Relaxed structures from a DFT study of interstitial H in amorphous In-Ga-Zn oxide (In:Ga:Zn = 2:2:1)

They can include metastable forms and reference structures, such as a clean host or a free molecule. Learned potentials proposed many of the starting structures, and made any amorphous part.

A periodic cell (Ga28HIn28O98Zn14, charge +1), relaxed in HSE06:
169
Lattice="13.0712 0 0 0 13.0712 0 0 0 13.0712" pbc="T T T"
O 12.596 6.233 0.001
O 1.257 3.915 0.101
O 7.369 12.646 0.16
Ga 1.417 5.788 0.335
Ga 11.131 10.425 0.402
O 1.488 11.986 0.417
O 7.758 7.243 0.465
In 10.855 5.058 0.625
Ga 7.359 5.439 0.566
O 8.805 4.265 0.676
O 3.322 5.479 0.656
O 7.149 10.066 0.709
In 11.024 0.954 0.963
In 6.069 8.391 1.09
O 12.476 9.348 1.071
O 10.266 11.898 1.089
O 11.594 3.223 1.186
O 4.405 9.931 1.224
Ga 1.089 10.339 1.15
O 4.355 0.037 1.316
O 6.53 1.967 1.272
O 3.954 3.061 1.35
In 5.775 11.577 1.254
Ga 4.872 1.661 2.008
Zn 4.541 4.834 2.035
O 6.478 5.166 2.148
In 12.573 7.619 2.138
O 1.062 6.292 2.163
O 10.834 6.497 2.202
O 9.397 1.278 2.276
In 8.155 2.866 2.289
In 8.777 12.359 2.483
O 2.04 9.558 2.572
O 12.189 1.041 2.742
O 0.11 11.267 2.705
In 12.749 3.042 2.798
O 5.219 8.095 2.925
Ga 3.876 9.476 3.018
O 6.855 12.01 3.025
O 1.534 3.601 3.342
Ga 1.928 5.418 3.535
Ga 0.271 12.876 3.474
O 3.717 5.508 3.628
O 1.935 0.474 3.848
O 4.451 1.569 3.792
O 9.374 4.459 3.775
Ga 10.01 6.223 3.8
Ga 0.869 10.074 3.923
O 7.053 3.051 4.037
O 4.549 11.056 4.011
In 7.229 5.115 4.136
O 12.762 8.665 4.061
Zn 3.721 12.808 4.128
Zn 2.658 2.293 4.188
O 8.376 6.946 4.224
O 9.91 12.169 4.186
Zn 10.92 0.705 4.497
O 12.002 3.603 4.638
In 4.525 7.085 4.677
O 3.357 8.751 4.725
Ga 6.305 11.462 4.792
Zn 5.988 1.827 5.085
O 12.616 0.058 5.187
Ga 10.247 3.584 5.206
O 1.333 5.66 5.231
O 11.064 6.775 5.189
O 7.689 10.313 5.268
O 1.439 11.005 5.331
O 9.764 1.872 5.485
O 5.847 5.677 5.482
Ga 11.755 8.463 5.56
O 6.251 0.005 5.734
Zn 0.515 3.825 5.731
In 8.479 8.304 5.785
O 10.246 9.439 5.878
In 9.354 11.352 5.941
In 3.359 10.438 5.974
In 1.363 0.06 6.129
O 1.931 2.388 6.1
O 3.404 12.682 6.182
O 6.551 8.068 6.471
O 4.966 2.515 6.68
O 9.971 4.576 6.722
O 5.349 10.759 6.755
O 3.998 6.973 6.95
In 2.059 5.95 7.081
In 11.331 6.101 7.2
Ga 5.806 6.526 7.159
O 12.441 7.939 7.241
O 0.025 4.859 7.348
Ga 3.263 2.707 7.393
In 9.523 1.568 7.532
In 5.03 12.845 7.52
Ga 6.317 9.504 7.614
O 9.291 12.56 7.572
Zn 6.106 3.583 7.735
O 2.539 9.836 7.745
O 9.189 7.161 7.762
O 11.581 1.994 7.91
O 7.984 2.947 7.918
O 2.855 4.336 8.147
O 8.041 9.889 8.172
O 0.994 13.008 8.177
O 6.638 5.4 8.26
In 8.73 5.015 8.398
In 3.476 8.332 8.699
Ga 12.546 0.714 8.82
O 3.459 1.615 8.858
In 12.368 3.695 8.88
O 2.05 6.866 8.932
Ga 12.464 8.784 8.887
O 5.506 8.48 8.955
Ga 9.054 8.549 9.025
Zn 8.107 11.729 8.992
O 6.555 13.016 9.062
O 10.989 5.343 9.184
O 4.053 11.927 9.21
O 0.094 10.381 9.309
In 2.031 11.162 9.282
O 10.707 9.213 9.385
Zn 7.262 1.72 9.483
O 5.831 3.149 9.684
O 9.293 1.628 9.754
Zn 1.963 1.107 9.885
O 0.231 2.061 9.966
O 11.647 12.817 10.024
In 2.33 5.141 10.074
Zn 11.403 10.855 10.242
Zn 4.315 2.265 10.534
O 0.389 4.603 10.465
O 8.427 4.718 10.492
O 12.919 7.847 10.464
O 2.814 9.274 10.521
Ga 5.331 12.072 10.534
O 8.122 8.215 10.635
O 9.283 11.719 10.628
Zn 6.221 8.838 10.723
O 6.654 10.767 10.724
Ga 10.071 0.288 10.755
Ga 6.675 4.178 10.919
O 1.669 12.541 10.901
In 12.003 6.048 10.994
O 3.751 4.269 11.282
Ga 1.444 8.268 11.306
H 9.393 5.844 11.366
O 5.263 0.674 11.524
In 9.391 3.067 11.475
O 7.379 2.531 11.68
O 11.208 4.01 11.728
O 2.112 6.596 11.773
O 2.78 1.847 11.918
O 9.983 6.419 11.934
In 13.007 2.888 11.975
O 4.304 11.319 12.046
O 12.094 11.135 12.082
Ga 0.273 12.458 12.126
O 4.974 8.168 12.225
In 8.166 10.989 12.217
O 9.922 1.233 12.305
O 6.141 5.281 12.254
Zn 4.3 6.215 12.251
Ga 8.924 7.938 12.272
Ga 3.675 9.621 12.424
In 3.173 12.983 12.639
O 12.719 0.992 12.748
Ga 6.67 1.164 12.673
O 9.723 9.508 12.689
Ga 3.051 3.498 12.893
O 1.894 9.204 12.885

A periodic cell (Ga28HIn28O98Zn14, charge +1), relaxed in r2SCAN:
169
Lattice="13.0712 0 0 0 13.0712 0 0 0 13.0712" pbc="T T T"
O 1.293 3.907 0.124
O 12.732 6.282 0.059
O 7.352 12.689 0.226
Ga 1.487 5.788 0.366
Ga 11.126 10.432 0.369
O 1.472 11.993 0.405
Ga 7.362 5.428 0.501
O 7.763 7.243 0.464
O 8.793 4.229 0.593
In 10.86 5.121 0.596
O 3.379 5.469 0.671
O 7.194 10.106 0.81
In 10.989 0.999 0.923
O 10.157 11.896 0.961
O 11.596 3.26 1.137
In 6.104 8.404 1.136
O 12.456 9.36 1.054
Ga 1.063 10.354 1.147
O 6.512 1.987 1.273
O 4.397 9.897 1.252
In 5.736 11.577 1.284
O 4.307 0.027 1.35
O 3.942 3.038 1.37
Ga 4.871 1.644 2.034
Zn 4.579 4.8 2.045
O 6.519 5.117 2.11
In 12.628 7.587 2.069
O 1.166 6.312 2.205
O 10.857 6.509 2.213
O 9.399 1.297 2.297
In 8.144 2.899 2.273
In 8.7 12.382 2.428
O 2.019 9.582 2.578
O 12.183 1.063 2.691
In 12.774 3.075 2.747
O 0.066 11.278 2.687
O 5.226 8.08 2.966
Ga 3.85 9.446 3.041
O 6.786 12.08 3.074
O 1.563 3.587 3.341
Ga 0.252 12.894 3.444
Ga 1.984 5.396 3.561
O 9.367 4.451 3.729
O 3.782 5.441 3.668
O 1.924 0.469 3.838
O 4.451 1.543 3.819
Ga 10.011 6.224 3.784
Ga 0.825 10.085 3.919
O 7.033 3.038 4.038
O 12.747 8.657 4.039
O 4.52 11.034 4.036
In 7.223 5.107 4.137
O 9.91 12.146 4.092
Zn 3.699 12.787 4.116
Zn 2.67 2.283 4.199
O 8.359 6.951 4.17
Zn 10.882 0.717 4.389
O 12.005 3.622 4.602
In 4.528 7.067 4.718
O 3.317 8.717 4.739
Ga 6.273 11.476 4.842
Zn 6.004 1.809 5.094
O 12.569 0.075 5.15
Ga 10.246 3.562 5.156
O 1.346 5.635 5.241
O 11.031 6.793 5.192
O 7.683 10.33 5.278
O 1.391 10.996 5.346
O 9.749 1.851 5.439
O 5.875 5.657 5.531
Ga 11.755 8.475 5.55
Zn 0.497 3.805 5.731
In 8.467 8.316 5.726
O 6.253 0.018 5.798
O 10.244 9.455 5.9
In 9.375 11.39 5.889
In 3.33 10.432 5.978
In 1.323 0.058 6.113
O 1.903 2.371 6.097
O 3.378 12.67 6.184
O 6.542 8.085 6.474
O 4.936 2.526 6.638
O 9.966 4.549 6.677
O 5.338 10.766 6.762
O 4.006 6.968 6.979
In 2.041 5.937 7.105
In 11.327 6.092 7.175
Ga 5.822 6.537 7.191
O 12.438 7.946 7.242
O 0.019 4.853 7.348
Ga 3.246 2.687 7.383
In 9.53 1.578 7.505
Ga 6.317 9.521 7.624
O 9.314 12.555 7.566
In 4.979 12.884 7.566
Zn 6.07 3.603 7.683
O 9.17 7.151 7.681
O 7.935 2.926 7.843
O 2.509 9.809 7.752
O 11.592 2.017 7.888
O 2.84 4.299 8.172
O 8.03 9.893 8.241
O 0.992 13.009 8.179
O 6.62 5.4 8.305
In 8.733 4.944 8.366
In 3.485 8.322 8.715
Ga 12.549 0.743 8.817
O 3.502 1.516 8.797
In 12.345 3.722 8.918
Ga 9.119 8.54 8.894
Ga 12.482 8.792 8.893
O 2.042 6.864 8.952
O 5.537 8.478 8.987
Zn 8.144 11.757 8.996
O 6.564 12.991 9.114
O 10.937 5.362 9.156
O 4.082 11.852 9.246
O 0.05 10.423 9.287
In 2.022 11.149 9.29
O 10.704 9.201 9.42
Zn 7.264 1.729 9.467
O 5.77 3.102 9.611
O 9.285 1.699 9.719
Zn 1.975 1.096 9.848
O 0.276 2.087 9.95
In 2.334 5.129 10.099
O 11.651 12.874 10.054
Zn 11.367 10.904 10.226
O 8.298 4.75 10.421
Zn 4.301 2.217 10.518
O 0.369 4.663 10.491
H 7.994 6.95 10.476
O 12.937 7.859 10.468
O 2.82 9.28 10.541
O 8.16 7.911 10.592
O 9.296 11.781 10.639
Ga 5.372 12.043 10.559
Ga 10.058 0.382 10.75
Ga 6.566 4.181 10.843
Zn 6.133 8.894 10.772
O 6.718 10.726 10.801
O 1.68 12.544 10.894
In 11.923 6.096 11.02
O 3.786 4.227 11.276
Ga 1.457 8.242 11.323
O 5.244 0.649 11.545
In 9.32 3.214 11.521
O 7.31 2.551 11.634
O 11.219 4.011 11.669
O 2.215 6.599 11.775
O 2.772 1.84 11.892
In 13.014 2.921 11.975
O 12.104 11.129 12.055
O 4.347 11.296 12.09
Ga 0.261 12.474 12.101
O 6.128 5.331 12.194
O 10.192 6.485 12.167
O 4.997 8.184 12.25
O 9.838 1.315 12.303
Zn 4.306 6.24 12.254
In 8.232 11.066 12.306
Ga 9.087 7.854 12.395
Ga 3.666 9.613 12.463
O 9.717 9.527 12.595
In 3.177 12.976 12.628
O 12.691 1.003 12.717
Ga 6.658 1.194 12.672
Ga 3.079 3.475 12.89
O 1.887 9.18 12.914

A periodic cell (Ga28HIn28O98Zn14, charge +1), relaxed in HSE06:
169
Lattice="13.0712 0 0 0 13.0712 0 0 0 13.0712" pbc="T T T"
O 1.287 3.898 0.083
O 12.722 6.27 0.056
O 7.363 12.678 0.221
Ga 1.471 5.773 0.357
Ga 11.127 10.442 0.375
O 1.481 11.993 0.404
Ga 7.353 5.437 0.508
O 7.748 7.251 0.45
O 8.779 4.241 0.628
In 10.85 5.118 0.602
O 3.355 5.463 0.659
O 7.183 10.103 0.802
In 10.998 1.005 0.933
O 10.2 11.908 1.009
In 6.097 8.414 1.123
O 12.457 9.367 1.063
Ga 1.07 10.354 1.149
O 11.585 3.271 1.166
O 4.408 9.935 1.245
O 4.339 0.027 1.318
O 6.509 1.972 1.274
O 3.946 3.042 1.344
In 5.767 11.587 1.311
Ga 4.858 1.647 2.016
Zn 4.554 4.807 2.035
O 6.489 5.16 2.105
In 12.619 7.589 2.059
O 1.142 6.308 2.197
O 10.869 6.501 2.22
O 9.395 1.297 2.281
In 8.137 2.879 2.263
In 8.743 12.383 2.45
O 2.032 9.586 2.573
O 12.184 1.061 2.706
O 0.09 11.279 2.693
In 12.741 3.069 2.775
O 5.21 8.093 2.934
Ga 3.863 9.474 3.031
O 6.835 12.062 3.075
O 1.535 3.582 3.325
Ga 0.257 12.891 3.453
Ga 1.95 5.387 3.554
O 3.743 5.454 3.647
O 4.437 1.553 3.797
O 9.369 4.469 3.759
Ga 10.027 6.229 3.795
O 1.925 0.457 3.854
Ga 0.837 10.078 3.916
O 7.041 3.059 4.017
O 12.748 8.66 4.039
O 4.544 11.05 4.03
In 7.235 5.126 4.096
O 9.916 12.161 4.125
Zn 2.642 2.278 4.195
O 8.382 6.966 4.165
Zn 3.71 12.8 4.153
Zn 10.902 0.718 4.437
O 11.994 3.605 4.624
In 4.5 7.068 4.669
O 3.341 8.739 4.73
Ga 6.288 11.483 4.837
Zn 5.974 1.841 5.084
O 12.588 0.059 5.161
Ga 10.237 3.576 5.181
O 11.05 6.782 5.201
O 1.358 5.617 5.25
O 7.689 10.341 5.295
O 1.408 10.985 5.342
O 9.762 1.862 5.466
O 5.883 5.716 5.452
Ga 11.757 8.466 5.549
Zn 0.488 3.804 5.748
In 8.466 8.322 5.715
O 6.21 0.026 5.781
O 10.241 9.445 5.881
In 9.388 11.374 5.897
In 3.337 10.425 5.981
In 1.327 0.037 6.126
O 1.9 2.366 6.098
O 3.374 12.655 6.2
O 6.578 8.086 6.502
O 4.921 2.604 6.607
O 9.964 4.564 6.697
O 5.342 10.75 6.768
O 4.012 6.956 6.955
In 2.062 5.915 7.1
Ga 5.825 6.527 7.134
In 11.32 6.101 7.194
O 12.42 7.953 7.248
Ga 3.245 2.689 7.375
O 0.008 4.861 7.352
In 9.529 1.572 7.519
O 9.316 12.556 7.55
Ga 6.322 9.512 7.64
In 4.987 12.831 7.56
Zn 6.083 3.589 7.701
O 9.191 7.156 7.696
O 2.536 9.816 7.757
O 11.572 2.03 7.919
O 7.948 2.914 7.852
O 2.811 4.286 8.178
O 6.638 5.401 8.244
O 0.973 13.021 8.178
O 8.027 9.893 8.262
In 8.728 4.943 8.365
In 3.481 8.309 8.7
Ga 12.541 0.754 8.826
O 3.501 1.527 8.789
In 12.346 3.732 8.913
O 2.063 6.846 8.935
Ga 9.129 8.547 8.897
Ga 12.481 8.786 8.899
O 5.514 8.487 8.992
Zn 8.157 11.762 8.99
O 6.559 12.974 9.09
O 10.943 5.359 9.167
O 4.073 11.863 9.243
O 0.074 10.405 9.291
In 2.038 11.123 9.314
O 10.711 9.215 9.419
Zn 7.258 1.713 9.464
O 5.789 3.102 9.63
O 9.268 1.678 9.734
Zn 1.969 1.078 9.824
O 0.27 2.093 9.954
O 11.625 12.871 10.033
In 2.312 5.125 10.098
Zn 11.402 10.908 10.224
O 8.306 4.728 10.412
Zn 4.304 2.208 10.505
O 0.352 4.663 10.485
H 8.013 6.962 10.482
O 12.94 7.842 10.463
O 2.812 9.262 10.526
O 8.178 7.917 10.598
Ga 5.364 12.039 10.554
O 9.271 11.784 10.656
Ga 10.05 0.368 10.763
Zn 6.112 8.887 10.772
O 6.693 10.718 10.815
Ga 6.589 4.162 10.869
O 1.667 12.539 10.889
In 11.916 6.091 11.029
O 3.765 4.233 11.264
Ga 1.457 8.237 11.32
O 5.276 0.64 11.526
In 9.329 3.196 11.505
O 7.328 2.551 11.665
O 11.208 4.009 11.692
O 2.198 6.593 11.769
O 2.806 1.82 11.888
In 12.996 2.917 11.966
O 12.101 11.148 12.065
O 4.306 11.297 12.052
Ga 0.269 12.481 12.116
O 6.13 5.324 12.193
Zn 4.293 6.224 12.247
O 10.198 6.495 12.183
O 9.873 1.322 12.302
O 4.981 8.185 12.262
In 8.202 11.05 12.295
Ga 9.09 7.861 12.407
Ga 3.662 9.62 12.47
O 9.704 9.539 12.625
In 3.18 12.967 12.626
O 12.695 1.01 12.725
Ga 6.662 1.18 12.675
Ga 3.071 3.466 12.87
O 1.886 9.192 12.901

A periodic cell (Ga28HIn28O98Zn14, charge +1), relaxed in r2SCAN:
169
Lattice="13.0712 0 0 0 13.0712 0 0 0 13.0712" pbc="T T T"
O 1.368 3.945 0.125
O 7.419 12.646 0.146
O 12.802 6.28 0.159
Ga 1.594 5.815 0.423
Ga 11.139 10.41 0.377
O 1.462 11.985 0.414
Ga 7.406 5.434 0.483
O 7.827 7.231 0.466
O 8.834 4.227 0.596
In 10.835 5.129 0.593
O 3.477 5.509 0.675
O 7.191 10.097 0.772
In 11.005 0.952 0.919
O 12.495 9.338 1.049
O 10.264 11.913 1.022
O 11.691 3.289 1.071
In 6.151 8.377 1.127
Ga 1.087 10.339 1.145
O 4.432 9.87 1.248
In 5.738 11.576 1.192
O 6.53 1.887 1.292
O 4.288 0.008 1.35
O 4 3.048 1.357
Ga 4.866 1.617 2.032
Zn 4.608 4.796 2.074
O 6.568 5.058 2.093
In 12.663 7.573 2.092
O 10.903 6.465 2.247
O 9.398 1.325 2.256
In 8.104 2.903 2.268
O 1.253 6.347 2.251
In 8.689 12.393 2.344
O 2.037 9.596 2.586
O 12.167 1.091 2.712
O 0.058 11.272 2.692
In 12.762 3.096 2.769
O 5.254 8.055 2.958
Ga 3.874 9.432 3.027
O 6.775 12.085 2.996
O 1.575 3.582 3.315
Ga 0.216 12.889 3.45
Ga 2.004 5.373 3.61
O 3.808 5.414 3.708
O 4.412 1.536 3.811
O 9.346 4.465 3.787
Ga 9.99 6.237 3.786
O 1.888 0.456 3.867
Ga 0.825 10.084 3.915
O 7.004 3.038 4.044
O 12.762 8.637 4.049
O 4.516 11.03 4.036
O 9.836 12.175 4.066
Zn 3.673 12.777 4.121
Zn 2.63 2.271 4.229
In 7.198 5.108 4.152
O 8.339 6.958 4.175
Zn 10.845 0.713 4.363
O 11.996 3.658 4.62
In 4.56 7.065 4.726
O 3.335 8.707 4.721
Ga 6.28 11.495 4.748
Zn 5.964 1.808 5.088
O 12.518 0.04 5.154
Ga 10.247 3.58 5.186
O 10.993 6.792 5.215
O 7.651 10.34 5.248
O 1.323 5.585 5.282
O 1.37 10.969 5.364
O 9.771 1.865 5.455
Ga 11.749 8.47 5.545
O 5.889 5.645 5.596
O 6.219 0 5.749
In 8.44 8.345 5.723
Zn 0.433 3.822 5.821
O 10.231 9.452 5.854
In 9.357 11.389 5.863
In 3.322 10.411 5.97
In 1.277 0.025 6.117
O 1.813 2.366 6.116
O 3.341 12.656 6.185
O 6.508 8.078 6.433
O 4.821 2.474 6.616
O 9.989 4.499 6.783
O 5.295 10.745 6.812
O 3.94 6.994 6.952
In 1.984 5.985 7.138
In 11.217 6.155 7.22
Ga 5.739 6.596 7.247
O 12.433 7.937 7.242
Ga 3.148 2.669 7.403
O 12.973 4.912 7.425
In 9.521 1.571 7.502
O 9.297 12.548 7.541
In 4.965 12.844 7.53
Ga 6.318 9.507 7.61
O 7.815 2.864 7.694
Zn 5.901 3.554 7.688
O 9.141 7.078 7.735
O 2.479 9.819 7.753
O 11.565 2.076 7.988
In 8.444 4.907 8.135
O 8.059 9.838 8.148
O 2.762 4.308 8.167
O 0.979 13.049 8.188
O 6.413 5.36 8.353
In 3.492 8.367 8.722
Ga 12.553 0.775 8.864
O 3.463 1.576 8.854
O 5.557 8.368 8.924
Ga 12.487 8.821 8.879
Zn 8.119 11.694 8.944
In 12.377 3.744 9.03
O 2.065 6.887 8.993
Ga 9.057 8.489 9.02
O 6.546 12.951 9.044
O 0.032 10.467 9.239
In 1.995 11.204 9.258
O 4.037 11.905 9.251
Zn 7.228 1.677 9.367
O 11.039 5.56 9.352
O 10.709 9.166 9.377
O 5.834 3.069 9.63
O 9.201 1.63 9.688
H 10.194 5.431 9.833
Zn 1.981 1.147 9.948
O 0.272 2.103 10.03
In 2.388 5.144 10.121
O 11.637 12.866 10.053
O 8.454 4.615 10.221
Zn 11.345 10.877 10.216
Zn 4.352 2.214 10.539
O 0.42 4.708 10.54
O 13.009 7.966 10.493
O 2.886 9.324 10.545
Ga 5.363 12.039 10.533
O 8.172 8.146 10.637
O 9.293 11.709 10.579
Ga 10.017 0.321 10.711
Zn 6.282 8.755 10.719
O 6.668 10.702 10.702
Ga 6.691 4.194 10.792
O 1.67 12.549 10.91
In 12.145 6.221 11.198
O 3.84 4.235 11.28
Ga 1.543 8.288 11.331
O 5.307 0.654 11.516
In 9.367 3.138 11.496
O 11.242 3.991 11.59
O 7.353 2.619 11.72
O 2.235 6.616 11.798
O 2.812 1.832 11.908
O 12.101 11.105 12.041
In 13.011 2.936 12.085
O 6.233 5.348 12.122
O 10.272 6.503 12.141
O 4.393 11.318 12.121
Ga 0.246 12.454 12.108
Zn 4.402 6.234 12.235
Ga 9.065 7.839 12.248
O 5.051 8.173 12.225
In 8.191 10.941 12.199
O 9.873 1.257 12.269
Ga 3.743 9.606 12.453
In 3.159 12.957 12.639
Ga 6.714 1.178 12.652
O 9.73 9.505 12.659
O 12.726 0.991 12.757
Ga 3.133 3.472 12.884
O 1.957 9.196 12.922

A periodic cell (Ga28HIn28O98Zn14, charge +1), relaxed in HSE06:
169
Lattice="13.0712 0 0 0 13.0712 0 0 0 13.0712" pbc="T T T"
O 1.359 3.932 0.097
O 7.426 12.634 0.125
O 12.808 6.276 0.151
Ga 1.583 5.8 0.408
Ga 11.137 10.422 0.399
O 1.454 11.98 0.418
Ga 7.396 5.449 0.496
O 7.808 7.243 0.463
In 10.826 5.104 0.599
O 8.812 4.25 0.674
O 3.453 5.5 0.656
O 7.176 10.101 0.773
In 11.02 0.966 0.939
O 11.675 3.276 1.123
In 6.139 8.389 1.115
O 12.492 9.341 1.063
Ga 1.086 10.331 1.147
O 10.301 11.926 1.077
O 4.428 9.9 1.237
In 5.744 11.59 1.163
O 4.289 0.004 1.316
O 6.502 1.871 1.281
O 3.977 3.035 1.334
Ga 4.837 1.609 2.012
Zn 4.572 4.781 2.052
O 6.507 5.109 2.074
In 12.66 7.567 2.074
O 9.386 1.323 2.232
In 8.079 2.866 2.239
O 1.24 6.348 2.239
O 10.948 6.42 2.258
In 8.715 12.402 2.355
O 2.037 9.583 2.581
O 0.075 11.257 2.708
O 12.156 1.073 2.751
In 12.722 3.078 2.812
O 5.256 8.096 2.947
O 6.784 12.132 2.946
Ga 3.878 9.469 3.014
O 1.531 3.577 3.325
Ga 0.201 12.864 3.479
Ga 1.964 5.363 3.595
O 3.764 5.406 3.678
O 4.38 1.537 3.788
Ga 10.015 6.228 3.784
O 1.86 0.451 3.903
O 9.332 4.492 3.862
Ga 0.827 10.053 3.92
O 6.993 3.055 3.997
O 8.351 7.002 3.991
O 4.52 11.058 4.026
In 7.211 5.122 4.07
O 12.734 8.63 4.054
O 9.814 12.201 4.097
Zn 2.596 2.269 4.237
Zn 3.644 12.788 4.154
Zn 10.857 0.711 4.417
O 11.982 3.657 4.648
In 4.494 7.058 4.651
O 3.345 8.734 4.704
Ga 6.263 11.583 4.675
Zn 5.91 1.86 5.074
Ga 10.242 3.598 5.237
O 10.951 6.778 5.247
O 7.63 10.445 5.179
O 12.517 13.061 5.188
O 1.353 5.597 5.288
In 8.324 8.484 5.38
O 1.397 10.953 5.352
O 9.786 1.877 5.488
O 5.921 5.756 5.461
Ga 11.694 8.456 5.537
O 6.161 0.03 5.733
Zn 0.435 3.85 5.823
O 10.152 9.441 5.755
In 9.366 11.404 5.884
In 3.335 10.398 5.979
O 1.802 2.366 6.126
In 1.275 13.065 6.135
O 3.339 12.635 6.208
O 6.648 8.089 6.478
O 4.797 2.614 6.562
O 10.008 4.481 6.843
O 5.3 10.699 6.846
O 3.983 7 6.907
In 2.038 5.976 7.129
Ga 5.785 6.595 7.143
O 12.37 7.971 7.24
In 11.192 6.168 7.27
Ga 3.147 2.68 7.391
O 12.98 4.948 7.416
In 9.541 1.585 7.526
O 9.304 12.565 7.538
In 4.978 12.757 7.53
Ga 6.366 9.495 7.648
O 7.839 2.854 7.725
Zn 5.927 3.542 7.712
O 2.509 9.817 7.762
O 9.227 6.968 7.944
O 11.575 2.07 8.012
O 2.72 4.296 8.178
In 8.46 4.915 8.183
O 8.086 9.853 8.19
O 0.975 13.038 8.194
O 6.436 5.363 8.255
In 3.522 8.364 8.712
O 3.471 1.593 8.838
Ga 12.558 0.767 8.878
O 5.564 8.377 8.936
Ga 12.477 8.818 8.887
In 12.449 3.738 8.984
O 2.125 6.876 8.97
Ga 9.072 8.475 9.043
Zn 8.143 11.697 8.957
O 6.546 12.931 9.02
Zn 7.23 1.655 9.346
O 0.059 10.443 9.262
In 2.007 11.177 9.279
O 4.026 11.917 9.264
O 11.099 5.476 9.394
O 10.716 9.187 9.395
O 9.203 1.608 9.711
O 5.868 3.073 9.656
H 10.242 5.358 9.843
Zn 1.993 1.124 9.929
O 0.279 2.097 10.03
O 11.63 12.856 10.047
In 2.374 5.147 10.123
Zn 11.369 10.873 10.23
O 8.464 4.589 10.253
Zn 4.359 2.211 10.522
O 0.419 4.687 10.546
O 13.025 7.922 10.467
O 2.89 9.309 10.535
Ga 5.359 12.04 10.538
O 9.281 11.71 10.605
Ga 10.024 0.301 10.732
O 8.187 8.19 10.678
Zn 6.285 8.748 10.729
O 6.646 10.702 10.728
Ga 6.721 4.16 10.846
O 1.656 12.539 10.912
In 12.143 6.203 11.212
O 3.819 4.226 11.268
Ga 1.546 8.279 11.318
O 5.342 0.655 11.486
In 9.393 3.103 11.47
O 11.229 3.998 11.686
O 7.39 2.622 11.778
O 2.232 6.613 11.785
O 2.834 1.806 11.895
In 13.001 2.93 12.075
O 6.232 5.341 12.131
O 12.089 11.122 12.062
O 4.366 11.327 12.108
Ga 0.242 12.459 12.12
Zn 4.396 6.223 12.232
O 10.287 6.519 12.176
O 5.039 8.175 12.24
In 8.174 10.918 12.193
O 9.918 1.255 12.274
Ga 9.074 7.848 12.276
Ga 3.736 9.61 12.449
Ga 6.717 1.163 12.648
In 3.136 12.945 12.638
O 9.718 9.519 12.71
O 12.733 0.999 12.768
Ga 3.117 3.454 12.859
O 1.949 9.209 12.9
